Relaxed crystal structures

Fe3Co4RhB2 (P4/mbm), relaxed in PBE:
{"group": "P4/mbm", "cell": {"a": 8.758, "c": 2.781}, "sites": [["Fe", "2a", 0, 0, 0], ["Fe", "4g", 0.1831, 0.6831, 0], ["Rh", "2c", 0, 0.5, 0.5], ["Co", "8j", 0.0709, 0.2115, 0.5], ["B", "4g", 0.3656, 0.8656, 0]]}
